Relaxed structures: P63/mmc Zr(0001) on P63/mmc La(0001)

4 cells of Zr(0001) on 3 of La(0001), with [2-1-10] along [1-100]; the film is strained by +0.4% and +0.4% in the plane and −0.2% along its normal. The learned potential PET-MAD placed the film on the substrate, for up to three pairs of terminations. DFT then relaxed up to 6 Å on each side of the interface, with the rest of the substrate held and the rest of the film rigid, and the same atoms of each slab alone.

The interface (La12Zr20), relaxed in r2SCAN+rVV10:
32
Lattice="0 6.4957 0 -5.6254 -3.2478 0 0 0 34.56" pbc="T T F"
La -5.621 -1.089 6.548
La -3.746 2.159 6.548
La -1.871 5.407 6.548
La -3.738 -0.012 9.317
La -5.613 3.236 9.317
La -1.863 3.236 9.317
La -3.978 2.184 12.148
La -2.065 -1.045 12.526
La -0.19 2.178 12.533
La -4.229 0.232 15.25
La -2.385 3.414 15.217
La -0.516 0.221 15.265
Zr -1.839 0.964 18.046
Zr -4.572 2.536 18.042
Zr -4.615 -0.764 18.142
Zr -1.705 4.287 18.115
Zr -2.712 2.605 20.545
Zr -5.564 -2.326 20.56
Zr -2.711 -0.657 20.572
Zr -5.504 0.956 20.572
Zr -4.589 -0.669 23.136
Zr -1.776 0.955 23.136
Zr -4.589 2.578 23.136
Zr -1.776 4.202 23.136
Zr -5.529 -2.301 25.741
Zr -2.716 -0.677 25.741
Zr -5.529 0.947 25.741
Zr -2.716 2.57 25.741
Zr -4.604 -0.682 28.162
Zr -1.792 0.942 28.162
Zr -4.604 2.566 28.162
Zr -1.792 4.19 28.162

The strained slab of P63/mmc Zr(0001) alone (Zr20), relaxed in r2SCAN+rVV10:
20
Lattice="0 6.4957 0 -5.6254 -3.2478 0 0 0 24" pbc="T T F"
Zr -4.612 -0.623 6.98
Zr -1.807 1 6.981
Zr -4.617 2.624 6.978
Zr -1.806 4.251 6.981
Zr -5.559 -2.257 9.375
Zr -2.746 -0.634 9.381
Zr -5.559 0.99 9.376
Zr -2.747 2.615 9.377
Zr -4.623 -0.632 11.998
Zr -1.81 0.992 11.998
Zr -4.623 2.616 11.998
Zr -1.81 4.239 11.998
Zr -5.563 -2.264 14.604
Zr -2.75 -0.64 14.604
Zr -5.563 0.984 14.604
Zr -2.75 2.608 14.604
Zr -4.638 -0.645 17.025
Zr -1.826 0.979 17.025
Zr -4.638 2.603 17.025
Zr -1.826 4.227 17.025
